Relaxed structures: amorphous SiO2/HfO2 with an oxide layer of 50% Nd and 50% Sr

Each slab has the added oxide between SiO2 below and HfO2 above. Learned potentials melted, quenched and relaxed it. DFT then relaxed only its middle, for up to 12 steps.

A slab (Hf24Nd4O106Si24Sr4), relaxed in r2SCAN:
162
Lattice="10.5 0 0 0 10.5 0 0 0 29" pbc="T T F"
O 8.869 8.301 5.154
O 10.175 5.834 5.276
O 0.759 0.532 5.412
O 6.502 7.397 5.402
O 6.655 10.052 5.404
O 6.299 2.237 5.541
O 0.396 3.266 5.457
O 8.28 4 5.556
O 0.887 8.255 5.716
Si 10.03 7.358 5.842
Si 7.415 8.677 5.799
Si 9.808 4.388 5.95
O 5.803 4.938 5.954
Si 6.811 3.659 6.147
Si 0.844 1.93 6.262
Si 6.358 0.833 6.386
Si 0.954 9.727 6.397
Si 6.037 6.415 6.597
O 2.39 1.992 6.825
O 4.859 0.7 7.102
O 2.43 9.941 7.066
O 4.779 7.23 7.239
O 7.738 0.859 7.284
O 9.678 7.114 7.405
O 7.6 8.695 7.441
O 10.159 9.803 7.42
Si 3.263 0.778 7.536
O 10.222 1.77 7.462
O 9.866 4.404 7.565
O 6.827 3.411 7.744
O 7.197 6.24 7.755
Si 9.21 0.554 7.931
Si 8.287 7.394 8.174
O 2.878 5.903 8.306
O 4.265 3.652 8.563
Si 3.914 7.117 8.582
O 1.602 3.658 8.684
Si 0.125 4.279 8.951
Si 2.978 4.459 9.012
Si 5.878 3.292 9.069
O 3.091 0.939 9.165
O 3.053 8.333 9.245
O 8.825 0.619 9.498
O 6.151 1.68 9.468
O 0.399 5.716 9.699
O 8.459 7.633 9.737
O 4.918 6.671 9.791
Si 7.299 0.777 10.158
O 9.895 3.435 10.168
O 6.307 4.213 10.242
O 6.814 9.72 10.288
O 2.826 4.899 10.589
Si 2.588 0.953 10.703
Si 2.729 8.449 10.848
Si 1.454 5.71 10.941
Si 7.72 8.494 10.908
O 1.302 1.913 11.024
O 2.077 9.92 11.102
Si 5.096 6.918 11.389
O 1.706 7.255 11.356
Si 0.284 3.095 11.513
O 7.655 1.391 11.613
O 6.635 7.462 11.607
O 3.717 1.435 11.729
O 4.094 8.213 11.697
O 0.821 4.639 12.037
Sr 7.516 4.671 12.103
O 8.664 8.951 12.078
O 4.952 5.781 12.485
O 10.071 2.637 12.849
Sr 10.149 0.091 12.945
Si 7.124 1.475 13.158
O 5.607 0.736 13.291
Si 4.075 1.394 13.341
O 7.032 2.963 13.676
Sr 6.753 8.871 13.85
O 8.618 5.792 14.023
O 2.988 0.496 14.146
O 8 0.5 14.1
O 4.175 2.794 14.104
Nd 0.155 4.301 14.575
Nd 4.303 5.006 14.579
O 0.376 10.188 15.212
O 2.169 5.093 15.285
O 5.73 6.835 15.298
Hf 7.628 5.841 15.682
Hf 1.87 0.779 15.842
O 5.667 9.763 15.847
Sr 6.276 1.63 15.916
O 1.284 2.59 15.868
O 6.177 4.331 16.096
O 9.039 4.361 16.215
O 7.854 7.837 16.29
Hf 5.722 8.184 16.814
Nd 9.467 9.428 16.982
O 3.401 0.37 17.4
O 7.823 0.478 17.523
Nd 2.129 4.184 17.588
O 3.816 7.979 17.621
O 0.868 0.255 17.741
O 0.828 8.116 17.676
O 4.176 5.343 17.802
O 0.358 5.55 17.864
O 7.545 5.71 17.891
O 5.062 2.534 18.053
Hf 5.903 4.332 18.092
Hf 9.223 4.35 18.189
Hf 2.342 9.211 18.233
O 10.463 2.893 18.471
O 7.587 3.16 18.788
O 6.029 7.949 18.89
Hf 4.013 1.284 19.181
O 2.468 2.537 19.233
O 9.236 8.04 19.175
Hf 7.597 1.217 19.287
Hf 3.983 6.69 19.346
Hf 0.533 6.895 19.334
Hf 0.735 1.387 19.401
Hf 7.633 6.976 19.492
O 5.817 0.409 19.826
O 2.333 5.489 19.776
O 2.35 7.958 19.774
O 2.39 0.057 19.869
O 9.386 0.459 19.859
O 5.786 5.479 19.878
O 9.3 5.522 19.913
O 0.585 1.43 21.508
O 4.088 1.425 21.507
O 7.593 1.429 21.511
O 0.589 6.681 21.52
O 4.09 6.676 21.517
O 7.596 6.678 21.516
O 4.088 4.149 21.706
O 0.592 4.153 21.716
O 7.593 4.152 21.711
O 0.592 9.4 21.708
O 4.093 9.398 21.702
O 7.597 9.401 21.705
Hf 2.343 0.015 21.987
Hf 5.844 0.016 21.991
Hf 9.344 0.02 21.994
Hf 2.341 5.267 22.003
Hf 5.841 5.266 21.997
Hf 9.342 5.27 22.004
Hf 0.59 2.678 23.098
Hf 4.089 2.678 23.093
Hf 7.591 2.68 23.098
Hf 0.593 7.934 23.103
Hf 4.094 7.932 23.097
Hf 7.595 7.932 23.098
O 2.338 1.385 23.459
O 5.84 1.385 23.464
O 9.341 1.387 23.468
O 2.342 3.826 23.53
O 5.837 3.827 23.52
O 9.34 3.829 23.53
O 2.343 6.639 23.474
O 5.846 6.636 23.468
O 9.342 6.64 23.478
O 2.346 9.081 23.521
O 5.844 9.079 23.519
O 9.344 9.083 23.526

A slab (Hf24Nd4O106Si24Sr4), relaxed in r2SCAN:
162
Lattice="10.5 0 0 0 10.5 0 0 0 29" pbc="T T F"
O 4.819 0.511 5.204
O 2.461 5.691 5.367
O 5.513 8.206 5.356
O 10.147 10.12 5.444
O 2.208 0.648 5.532
O 5.112 5.533 5.544
O 7.657 6.452 5.509
O 1.726 8.403 5.471
O 7.354 10.024 5.471
O 3.628 3.132 5.558
O 10.402 6.494 5.738
Si 5.764 9.775 5.799
Si 3.611 1.467 5.88
Si 6.106 6.777 5.947
Si 3.704 4.766 5.97
Si 1.471 6.856 6.005
Si 1.202 9.896 5.95
Si 8.765 9.824 6.288
Si 8.962 6.721 6.479
O 8.879 8.307 6.884
O 5.441 9.821 7.406
O 8.666 0.412 7.478
O 3.866 1.414 7.481
O 8.414 3.063 7.626
O 3.632 4.993 7.591
O 1.766 6.825 7.614
O 6.324 6.992 7.553
O 1.096 9.805 7.555
O 8.94 5.704 7.759
Si 5.03 0.634 8.297
O 6.371 1.542 8.348
Si 7.987 1.631 8.275
Si 3.048 6.274 8.435
Si 8.961 4.293 8.556
O 4.09 7.516 8.634
O 1.265 1.415 8.916
O 0.04 3.918 8.916
Si 5.71 7.519 8.982
Si 1.089 10.292 9.066
O 4.356 0.423 9.722
O 7.847 4.43 9.747
O 10.135 10.071 9.733
O 8.366 1.597 9.825
Si 0.839 2.694 9.829
O 2.543 5.761 9.847
O 6.388 8.832 9.79
O 5.981 6.315 10.012
O 2.026 9.376 10.029
O 5.091 3.87 10.067
O 2.277 3.205 10.392
Si 6.413 4.832 10.457
Si 9.368 0.644 10.642
Si 3.763 3.555 10.979
O 10.463 1.877 11.056
Si 4.474 0.612 11.311
Si 6.9 9.36 11.337
Si 2.437 5.998 11.455
O 8.395 10.15 11.5
Si 2.415 8.967 11.569
O 5.984 0.209 11.726
O 3.136 7.496 11.675
O 4.241 2.171 11.769
O 3.543 4.836 11.992
O 6.597 4.795 12.038
O 0.995 5.832 12.017
O 3.434 10.142 12.02
O 6.812 8.161 12.346
O 1.143 8.969 12.577
Sr 9.717 7.023 12.982
Sr 6.5 2.619 13.136
Nd 5.603 6.449 13.598
Si 1.443 9.003 14.272
O 7.825 6.714 14.505
O 3.007 9.038 14.534
O 8.396 2.799 14.618
Nd 0.673 2.598 14.829
O 6.198 4.488 14.777
O 0.724 7.636 14.806
O 0.598 10.279 14.803
O 10.102 5.021 14.872
O 2.832 1.907 14.956
O 3.648 5.878 14.978
O 5.86 1.371 15.196
Hf 8.107 4.92 15.4
O 8.267 9.907 15.558
Hf 7.751 1.357 15.849
O 5.438 7.552 15.857
Nd 3.855 0.084 15.988
Nd 4.17 3.504 15.965
Hf 1.177 5.918 16.013
O 1.842 4.038 16.223
Hf 7.63 8.028 16.302
Si 4.138 6.647 16.354
O 10.036 1.606 16.476
Hf 10.293 10.091 16.751
O 7.791 6.009 16.994
O 2.704 6.993 17.108
O 9.365 8.372 17.326
O 4.596 5.484 17.433
O 1.635 9.966 17.431
O 7.395 2.263 17.508
O 0.203 5.811 17.628
O 4 2.101 17.799
O 6.933 9.031 17.849
O 4.171 9.351 17.868
Sr 1.262 2.264 18.512
O 9.452 0.267 18.652
Sr 6.483 5.523 18.985
O 9.483 3.632 19.244
Hf 2.591 9.266 19.179
Hf 8.284 2.007 19.272
Hf 3.224 5.869 19.269
Hf 8.621 8.886 19.321
Hf 5.553 9.181 19.356
Hf 10.334 5.48 19.515
O 4.421 7.443 19.565
Hf 4.765 2.28 19.664
O 4.259 4.184 19.676
O 1.603 4.436 19.706
O 6.697 3.255 19.796
O 9.62 7.306 19.777
O 1.798 7.354 19.795
O 1.672 0.333 19.898
O 4.413 0.263 19.909
O 7.091 0.278 19.872
O 7.004 7.711 19.918
O 3.093 2.133 21.467
O 8.346 2.134 21.485
O 3.089 5.632 21.466
O 8.341 5.637 21.484
O 3.095 9.146 21.468
O 8.35 9.143 21.485
O 0.563 2.133 21.672
O 5.82 2.136 21.677
O 0.561 5.632 21.668
O 5.815 5.637 21.671
O 0.566 9.135 21.673
O 5.821 9.138 21.676
Hf 1.676 7.384 21.95
Hf 1.681 0.385 21.953
Hf 6.935 0.387 21.971
Hf 1.677 3.883 21.951
Hf 6.931 3.886 21.967
Hf 6.93 7.386 21.968
Hf 4.34 2.135 23.058
Hf 9.598 2.131 23.068
Hf 4.339 5.635 23.055
Hf 9.595 5.631 23.067
Hf 4.343 9.138 23.056
Hf 9.6 9.133 23.068
O 3.05 0.39 23.429
O 8.304 0.386 23.447
O 3.046 3.887 23.424
O 8.3 3.885 23.441
O 3.047 7.387 23.419
O 8.3 7.386 23.441
O 0.247 0.383 23.488
O 5.49 0.385 23.49
O 0.243 3.882 23.486
O 5.486 3.888 23.485
O 0.243 7.38 23.483
O 5.485 7.386 23.487

A slab (Hf24Nd4O106Si24Sr4), relaxed in r2SCAN:
162
Lattice="10.5 0 0 0 10.5 0 0 0 29" pbc="T T F"
O 3.032 5.545 5.092
O 1.016 7.548 5.126
O 3.666 2.724 5.169
O 10.329 9.98 5.317
O 8.821 7.913 5.393
O 6.169 8.656 5.517
O 4.324 0.111 5.553
O 1.853 0.997 5.7
O 9.912 2.078 5.813
O 6.963 6.157 5.757
Si 2.386 6.914 5.774
O 3.54 8.05 5.754
Si 10.304 8.427 5.795
Si 3.625 4.202 5.858
Si 3.38 1.358 6.02
Si 0.332 0.782 6.136
Si 7.364 7.682 6.06
Si 4.714 9.126 6.098
O 7.902 3.769 6.245
O 5.187 4.408 6.226
O 10.488 4.592 6.537
Si 6.7 4.818 6.603
Si 9.413 3.357 6.681
O 2.556 3.998 7.082
O 1.871 6.428 7.257
O 10.494 8.426 7.425
Si 1.29 4.928 7.493
O 3.558 1.579 7.627
O 0.295 0.471 7.739
O 7.48 7.823 7.66
O 4.841 9.188 7.699
O 7.249 0.115 8.12
O 9.469 2.91 8.241
O 6.757 5.049 8.214
Si 10.331 9.633 8.515
Si 7.398 9.121 8.661
Si 4.546 2.048 8.792
O 4.723 3.605 8.841
O 4.736 6.511 8.909
O 0.876 4.483 8.951
Si 4.785 8.182 9.054
Si 5.514 5.086 9.216
O 8.933 9.419 9.377
O 0.982 9.452 9.636
O 6.206 8.658 9.713
O 5.363 1.261 9.825
Si 10.108 3.762 9.759
O 8.788 4.742 9.851
O 3.455 8.502 9.919
Nd 7.871 1.363 9.981
O 9.879 2.335 10.568
Si 1.962 8.576 10.571
O 6.228 5.018 10.652
O 1.2 7.14 10.783
Si 7.829 5.451 10.958
O 8.026 7 11.146
O 0.54 4.428 11.241
Si 1.132 5.823 11.776
O 7.807 0.21 12.031
O 2.008 9.378 11.961
O 8.226 4.617 12.31
O 2.641 5.763 12.37
Sr 9.295 8.415 12.453
Sr 0.402 2.459 12.799
O 10.484 6.215 12.919
Si 9.172 5.271 13.457
Si 7.87 0.464 13.627
Si 2.221 9.798 13.551
O 4.23 3.993 13.721
O 1.93 0.868 13.834
Si 3.112 5.085 13.82
O 9.294 1.088 14.063
O 8.331 6.48 14.147
O 3.704 9.479 14.053
Sr 5.449 7.936 14.183
O 9.635 3.991 14.32
O 1.686 4.511 14.349
O 0.983 9.032 14.333
O 6.808 1.425 14.408
O 7.701 9.428 14.387
Sr 4.284 1.826 14.704
O 3.442 6.388 14.828
Hf 8.19 2.236 15.825
Nd 1.228 7.257 15.811
O 6.008 6.4 15.935
Hf 0.708 4.015 16.023
O 7.414 4.087 16.029
O 2.271 2.46 16.058
Hf 8.032 6.043 16.148
Si 7.735 9.445 16.126
Nd 0.765 0.472 16.153
O 10.098 5.726 16.215
O 10.068 2.41 16.294
O 8.678 0.184 16.49
O 6.175 9.541 16.553
O 8.349 8.058 16.729
Hf 4.265 5.954 16.814
O 4.63 3.825 17.033
O 2.212 5.514 17.122
O 1.245 8.967 17.277
O 4.239 0.971 17.504
O 7.394 2.256 17.727
O 4.178 7.81 17.693
Hf 3.097 2.591 17.851
O 1.022 3.529 18.011
Hf 6.469 4.116 17.992
O 7.81 5.613 18.13
Hf 5.021 9.807 18.233
O 1.736 1.105 18.427
O 5.137 5.619 18.679
O 0.104 6.857 18.749
Hf 1.222 5.249 19.167
Hf 1.274 8.497 19.198
O 6.377 0.24 19.316
Nd 8.366 7.498 19.308
O 9.503 1.395 19.368
Hf 0.674 2.229 19.644
O 6.139 8.282 19.61
Hf 7.604 1.676 19.677
O 2.486 6.78 19.674
Hf 4.451 7.15 19.722
O 3.215 9.207 19.747
O 2.692 3.712 19.768
O 6.521 3.429 19.862
O 10.161 4.091 19.933
O 9.993 9.132 19.884
O 1.136 0.289 21.469
O 4.643 0.291 21.464
O 8.146 0.286 21.473
O 1.132 5.537 21.469
O 4.641 5.536 21.465
O 8.138 5.536 21.469
O 4.644 8.266 21.649
O 1.136 3.012 21.658
O 4.639 3.015 21.658
O 8.137 3.008 21.658
O 1.14 8.265 21.66
O 8.146 8.261 21.66
Hf 2.893 9.384 21.947
Hf 6.397 9.384 21.947
Hf 2.887 4.133 21.951
Hf 6.39 4.133 21.952
Hf 9.886 4.131 21.951
Hf 9.893 9.384 21.958
Hf 1.139 1.548 23.05
Hf 4.64 1.549 23.047
Hf 1.137 6.798 23.049
Hf 4.64 6.801 23.042
Hf 8.139 1.548 23.053
Hf 8.139 6.796 23.051
O 2.895 0.26 23.415
O 6.391 0.261 23.416
O 9.894 0.259 23.43
O 2.888 5.512 23.415
O 6.391 5.511 23.421
O 9.887 5.507 23.421
O 2.888 2.701 23.478
O 6.388 2.702 23.482
O 9.887 2.7 23.478
O 9.89 7.949 23.485
O 2.894 7.951 23.472
O 6.388 7.952 23.473

A slab (Hf24Nd4O106Si24Sr4), relaxed in r2SCAN:
162
Lattice="10.5 0 0 0 10.5 0 0 0 29" pbc="T T F"
O 9.397 2.346 5.053
O 0.727 4.237 5.086
O 8.346 4.826 5.06
O 1.41 1.772 5.523
Si 9.644 3.925 5.455
O 10.32 10.194 5.544
O 3.377 3.662 5.73
O 6.551 6.678 5.666
Si 10.37 1.303 5.839
Si 1.814 3.294 5.933
O 2.364 9.515 6.048
Si 7.235 5.285 6.176
O 6.019 4.172 6.322
O 4.699 8.564 6.272
Si 0.819 9.331 6.499
O 4.219 6.012 6.591
Si 4.443 4.417 6.714
Si 5.361 7.169 6.658
O 0.429 7.787 6.827
O 9.6 4.135 7.042
Si 3.451 9.07 7.176
O 9.992 1.498 7.42
O 1.483 3.366 7.531
O 7.773 5.666 7.686
O 2.749 7.837 8.014
O 0.869 9.965 7.999
O 4.112 3.984 8.239
Si 0.24 4.218 8.16
Si 1.226 7.245 8.175
O 5.928 7.349 8.186
O 4.053 10.207 8.179
O 0.948 5.666 8.272
Si 10.428 0.563 8.674
Si 7.037 6.392 8.881
O 8.934 0.25 9.216
O 6.515 9.662 9.423
O 0.292 7.829 9.457
Si 4.88 9.757 9.556
O 10.387 3.704 9.655
Si 4.812 4.491 9.717
O 6.256 5.24 9.681
O 8.165 7.076 9.749
O 0.868 1.254 9.753
Si 7.792 10.274 10.243
O 4.387 8.371 10.258
O 5.222 3.082 10.378
O 4.515 0.52 10.473
Si 9.49 7.689 10.475
Si 0.512 2.538 10.67
O 4.016 5.679 10.667
O 7.026 1.001 11.076
Si 5.467 1.656 11.112
O 8.723 9.128 11.05
Si 4.272 7.22 11.401
O 1.797 3.009 11.475
O 9.829 2.015 11.644
O 9.915 6.795 11.71
O 2.932 7.47 12.283
Sr 1.588 5.33 12.395
O 5.518 7.34 12.447
O 4.902 1.837 12.583
Sr 8.373 5.342 12.981
O 7.851 2.988 13.109
O 1.754 9.825 13.108
Si 9.356 2.376 13.18
Nd 2.619 1.607 13.308
Si 2.177 8.341 13.562
Sr 9.614 8.945 13.581
O 10.422 3.528 13.669
O 3.097 3.928 13.848
O 7.754 7.416 13.783
Si 6.304 8.055 13.777
O 6.366 9.662 13.832
O 9.263 0.994 14.048
O 0.989 7.341 13.957
Nd 6.485 1.429 14.176
O 3.225 8.514 14.814
O 4.271 1.404 15.145
Si 3.872 4.398 15.188
O 5.574 7.612 15.205
O 5.493 4.157 15.342
O 3.499 5.984 15.31
O 8.776 4.87 15.41
O 1.365 1.596 15.557
Si 4.024 7.432 15.723
Nd 0.551 4.164 15.89
O 7.577 2.118 16.127
O 9.081 8.946 16.149
O 2.986 3.762 16.403
Hf 7.29 4.12 16.354
Nd 9.587 0.837 16.459
Hf 3.048 1.708 16.601
Sr 5.799 9.598 16.949
Hf 8.917 7.37 17.273
O 4.033 7.795 17.293
O 10.392 5.798 17.447
O 7.23 5.993 17.386
O 3.66 0.06 17.546
O 10.318 2.818 17.566
O 7.569 3.744 18.364
O 0.118 0.367 18.543
O 7.516 8.168 18.497
O 7.164 0.492 18.626
O 3.515 2.376 18.571
O 10.282 7.885 18.726
O 3.61 5.575 18.77
Hf 6.929 5.578 19.33
Hf 0.237 2.269 19.436
Hf 0.289 5.836 19.393
Hf 3.707 7.546 19.356
Hf 3.631 0.346 19.485
O 5.018 9.257 19.505
Hf 7.009 2.288 19.591
O 1.306 4.069 19.595
O 2.379 9.205 19.638
Hf 3.583 3.946 19.749
O 5.638 4.016 19.878
Hf 0.312 9.385 19.856
Hf 7.117 9.409 19.932
O 8.831 5.939 20.058
O 1.857 1.275 20.227
O 8.903 1.949 20.183
O 5.495 6.745 20.166
O 1.857 6.752 20.2
O 5.328 1.307 20.251
O 8.951 9.655 20.507
O 0.133 2.78 21.787
O 3.639 2.776 21.785
O 7.139 2.778 21.786
O 0.132 8.031 21.799
O 3.638 8.028 21.797
O 7.14 8.03 21.798
O 3.64 0.249 21.982
O 7.141 0.25 21.985
O 0.14 0.252 21.985
O 0.141 5.505 21.993
O 3.641 5.503 21.989
O 7.142 5.503 21.99
Hf 1.89 1.365 22.268
Hf 5.392 1.364 22.268
Hf 8.89 1.368 22.271
Hf 1.891 6.617 22.282
Hf 5.393 6.616 22.282
Hf 8.89 6.621 22.285
Hf 0.141 4.029 23.374
Hf 3.641 4.027 23.371
Hf 7.142 4.027 23.373
Hf 0.139 9.284 23.381
Hf 3.641 9.283 23.377
Hf 7.141 9.282 23.38
O 1.89 2.735 23.739
O 5.391 2.734 23.74
O 8.889 2.735 23.746
O 1.894 5.175 23.805
O 5.391 5.174 23.804
O 8.892 5.176 23.806
O 1.888 7.988 23.752
O 5.39 7.987 23.754
O 8.888 7.989 23.76
O 1.892 10.43 23.799
O 5.389 10.43 23.8
O 8.891 10.432 23.802

A slab (Hf24Nd4O106Si24Sr4), relaxed in r2SCAN:
162
Lattice="10.5 0 0 0 10.5 0 0 0 29" pbc="T T F"
O 9.19 0.723 5.072
O 6.332 1.3 5.051
O 3.861 0.31 5.214
O 1.359 10.039 5.298
O 3.289 8.157 5.478
O 3.444 5.372 5.63
Si 7.74 1.018 5.825
Si 10.483 0.13 5.943
Si 4.929 1.329 5.905
Si 2.856 9.693 5.86
O 4.402 2.863 5.985
Si 3.821 6.833 6.257
O 5.456 6.79 6.274
O 7.414 4.981 6.544
O 1.947 3.514 6.63
Si 3.469 4.04 6.58
O 8.003 7.577 6.64
O 7.447 10.14 6.607
O 0.426 1.409 6.813
O 7.867 2.301 6.812
O 9.841 3.925 6.778
O 9.927 9.384 6.816
Si 6.879 6.454 6.969
Si 0.567 2.962 7.204
Si 8.284 3.799 7.24
Si 8.409 9.022 7.245
O 5.157 0.792 7.438
O 3.045 9.826 7.49
O 3.082 6.84 7.735
O 3.98 4.497 8.085
O 5.314 8.679 8.258
Si 4.472 10.071 8.264
O 6.716 6.516 8.588
O 0.556 2.949 8.822
O 8.104 3.951 8.831
O 8.279 9.181 8.837
Si 3.219 5.715 8.896
Si 5.561 7.512 9.358
O 9.05 6.678 9.542
Si 8.053 5.382 9.717
O 4.467 6.418 9.745
O 4.244 10.486 9.77
O 1.707 0.935 9.925
O 2.046 5.542 9.887
Si 9.052 8.293 10.02
Si 0.763 2.214 10.264
O 0.062 8.818 10.255
Si 3.007 0.364 10.719
O 5.934 8.082 10.766
O 9.882 1.82 11.077
O 7.725 5.103 11.201
O 2.475 9.443 11.324
O 1.555 3.135 11.363
O 8.301 8.536 11.422
Si 0.888 9.143 11.635
O 3.548 1.479 11.717
Sr 3.162 6.524 11.836
Si 6.793 8.653 12.039
Si 2.936 2.886 12.293
O 3.854 4.203 12.258
O 1.026 7.749 12.422
O 6.156 10.066 12.386
O 6.654 2.263 12.511
O 0.294 10.354 12.491
Si 9.729 1.103 12.638
Sr 10.004 4.377 12.625
O 8.354 0.432 13.133
Sr 6.149 4.355 13.101
O 6.613 7.583 13.223
Si 6.73 0.883 13.27
O 1.612 5.517 13.505
O 10.136 2.252 13.671
O 2.622 2.644 13.839
Si 0.771 6.895 13.817
O 9.726 6.501 13.857
O 4.364 6.406 14.008
Si 5.768 7.084 14.554
O 6.005 0.839 14.725
Hf 3.133 4.604 14.778
O 1.359 7.672 15.07
O 4.883 3.758 15.159
O 6.754 6.063 15.304
O 5.224 8.319 15.429
Nd 3.852 1.649 15.83
Hf 3.257 7.992 15.95
Nd 10.317 2.322 16.094
O 2.124 3.489 16.081
Nd 9.183 6.673 16.141
O 2.853 9.932 16.09
O 9.391 4.438 16.198
O 3.123 5.877 16.407
O 9.096 0.425 16.483
Sr 6.583 10.005 16.788
Nd 6.145 4.478 17.22
O 8.37 8.368 17.63
O 1.012 0.837 17.783
O 4.059 3.288 17.786
O 0.445 5.993 17.771
O 3.778 8.26 17.825
O 8.007 3.1 17.947
O 4.369 0.666 17.974
Hf 2.385 4.603 17.973
O 7.842 5.879 18.048
O 0.809 8.744 18.024
O 0.67 3.436 18.141
Hf 9.598 10.024 18.163
Hf 2.538 9.962 18.299
Hf 9.45 4.608 18.46
O 5.1 5.739 18.702
O 7.537 0.209 18.772
O 2.463 6.085 19.389
Hf 7.938 7.411 19.447
Hf 4.189 2.11 19.452
Hf 4.256 7.231 19.535
Hf 0.764 7.258 19.458
Hf 7.894 1.92 19.569
Hf 0.882 1.984 19.566
O 9.747 0.85 19.694
O 2.57 0.817 19.825
O 6.034 2.847 19.907
O 2.577 3.386 19.908
O 9.554 6.096 19.883
O 6.075 8.198 19.917
O 2.523 8.608 19.998
O 9.523 8.624 19.973
O 9.537 3.316 20.062
O 0.804 2.105 21.651
O 4.3 2.106 21.653
O 7.803 2.105 21.652
O 0.804 7.356 21.656
O 4.301 7.355 21.657
O 7.8 7.357 21.656
O 0.801 4.627 21.844
O 4.302 4.627 21.849
O 7.802 4.627 21.847
O 0.801 9.877 21.847
O 4.305 9.879 21.846
O 7.801 9.877 21.85
Hf 2.551 3.509 22.137
Hf 6.051 3.51 22.137
Hf 9.552 3.509 22.137
Hf 2.553 8.759 22.14
Hf 6.05 8.758 22.143
Hf 9.552 8.759 22.141
Hf 0.802 0.844 23.233
Hf 4.303 0.844 23.234
Hf 7.802 0.842 23.235
Hf 0.802 6.092 23.235
Hf 4.301 6.093 23.238
Hf 7.802 6.093 23.236
O 2.55 2.133 23.609
O 6.053 2.127 23.604
O 9.552 2.129 23.606
O 2.551 7.383 23.612
O 6.049 7.378 23.612
O 9.552 7.38 23.61
O 2.549 4.942 23.664
O 6.053 4.938 23.666
O 9.552 4.94 23.664
O 2.553 10.193 23.663
O 6.051 10.187 23.671
O 9.553 10.189 23.667

A slab (Hf24Nd4O106Si24Sr4), relaxed in r2SCAN:
162
Lattice="10.5 0 0 0 10.5 0 0 0 29" pbc="T T F"
O 3.067 4.83 5.109
O 5.625 4.54 5.229
O 4.667 7.1 5.178
O 2.52 8.545 5.304
O 5.421 1.825 5.49
O 1.335 2.779 5.519
Si 4.436 5.567 5.623
O 0.04 7.7 5.639
O 4.965 9.688 5.622
O 0.708 10.421 5.562
O 9.241 5.176 5.75
Si 4.02 8.399 5.914
O 3.071 0.876 6.011
O 7.597 3.036 5.988
Si 1.106 8.886 6.022
Si 1.522 1.25 6.125
Si 5.995 3.208 6.094
Si 2.011 4.146 6.151
Si 4.64 0.647 6.256
Si 10.241 6.297 6.417
O 1.077 5.396 6.605
Si 8.636 4.002 6.719
O 4.352 5.691 7.244
O 9.753 3.099 7.46
O 2.792 3.655 7.505
O 3.855 8.33 7.543
O 5.402 3.393 7.618
O 1.316 8.785 7.649
O 1.115 1.322 7.67
O 5.012 0.699 7.84
O 9.558 6.74 7.837
O 7.817 4.798 7.875
Si 4.153 4.334 8.103
Si 10.461 2.067 8.478
Si 2.661 8.774 8.566
O 9.506 0.759 8.681
Si 8.626 5.834 8.805
O 3.008 10.193 9.216
Si 4.388 0.513 9.359
O 4.117 4.645 9.651
O 7.744 6.915 9.664
O 2.591 7.756 9.796
O 0.273 2.756 9.882
O 9.464 4.982 9.858
Si 9.372 -0.001 10.082
O 3.829 1.846 10.142
O 9.493 8.873 10.153
O 7.835 0.372 10.408
O 5.382 10.224 10.416
O 1.212 5.905 10.838
Si 8.488 7.775 10.825
O 10.454 0.587 11.127
Si 4.394 4.853 11.207
Si 10.237 5.397 11.215
Si 2.311 7.017 11.198
Si 6.736 10.177 11.317
Si 0.02 2.412 11.481
O 5.974 4.933 11.525
Si 3.211 2.112 11.643
O 3.673 6.215 11.699
O 9.377 6.74 11.736
O 7.383 8.67 11.691
O 1.609 2.123 12.016
O 3.743 3.606 12.037
O 10.419 4.055 12.081
O 9.045 2.116 12.241
O 1.978 7.894 12.477
O 6.712 0.623 12.683
O 3.77 1.032 12.683
Sr 1.344 10.142 12.97
Si 6.449 4.804 13.081
Si 7.804 1.855 13.223
O 6.908 3.219 13.316
O 5.229 8.585 13.441
O 7.487 5.841 13.696
O 5.193 5.084 14.082
Hf 4.694 10.358 14.145
Nd 3.431 7.021 14.291
O 8.358 1.322 14.625
Nd 7.163 8.148 14.576
O 3.016 9.36 14.629
Sr 3.757 3.368 14.76
O 2.322 5.23 14.919
O 0.71 0.273 15.222
O 6.114 10.174 15.495
O 3.731 1.101 15.575
Sr 0.254 4.411 15.717
O 8.941 8.98 15.777
Hf 6.839 5.011 15.862
O 8.724 5.416 15.927
Hf 9.368 0.389 16.098
O 5.905 3.267 16.195
O 5.969 6.855 16.16
Hf 2.301 10.213 16.361
O 10.024 2.317 16.815
O 2.226 8.21 16.762
Nd 5.731 1.239 17.214
Sr 9.039 7.193 17.602
O 7.988 0.48 17.794
O 0.526 0.062 17.871
O 3.61 0.245 17.93
O 7.116 5.321 17.933
O 3.912 5.603 17.918
O 0.651 5.932 17.951
Hf 5.671 6.81 18.28
Hf 2.435 6.965 18.292
O 6.938 8.311 18.539
Hf 10.394 1.976 18.67
O 4.231 8.062 18.816
O 1.409 3.23 19.018
O 5.931 3.039 19.27
O 9.201 3.446 19.324
O 9.318 8.673 19.513
Hf 7.671 9.893 19.483
Nd 3.821 3.981 19.553
Hf 0.31 4.891 19.65
O 1.98 8.432 19.641
Hf 7.356 4.342 19.665
Hf 0.473 9.658 19.741
Hf 3.773 9.823 19.65
O 5.694 0.128 19.905
O 9.395 0.71 20.108
O 2.16 5.734 20.122
O 5.758 5.751 20.097
O 9.101 5.837 20.135
O 2.129 0.534 20.192
O 0.441 4.614 21.775
O 3.938 4.612 21.776
O 7.438 4.613 21.774
O 0.44 9.864 21.773
O 3.938 9.862 21.774
O 7.44 9.863 21.771
O 0.441 1.891 21.968
O 3.941 1.89 21.968
O 7.44 1.89 21.967
O 0.441 7.14 21.968
O 3.94 7.139 21.971
O 7.441 7.139 21.967
Hf 2.19 0.777 22.258
Hf 5.689 0.777 22.257
Hf 9.191 0.778 22.256
Hf 2.189 6.026 22.26
Hf 5.69 6.026 22.259
Hf 9.191 6.027 22.259
Hf 0.441 3.362 23.357
Hf 3.941 3.362 23.359
Hf 7.44 3.362 23.358
Hf 0.44 8.614 23.358
Hf 3.941 8.612 23.358
Hf 7.441 8.613 23.355
O 2.187 4.657 23.734
O 5.69 4.658 23.734
O 9.19 4.656 23.731
O 2.188 9.908 23.732
O 5.691 9.908 23.731
O 9.188 9.907 23.729
O 2.191 2.215 23.782
O 5.69 2.217 23.782
O 9.19 2.215 23.781
O 2.19 7.466 23.784
O 5.692 7.468 23.781
O 9.19 7.466 23.783
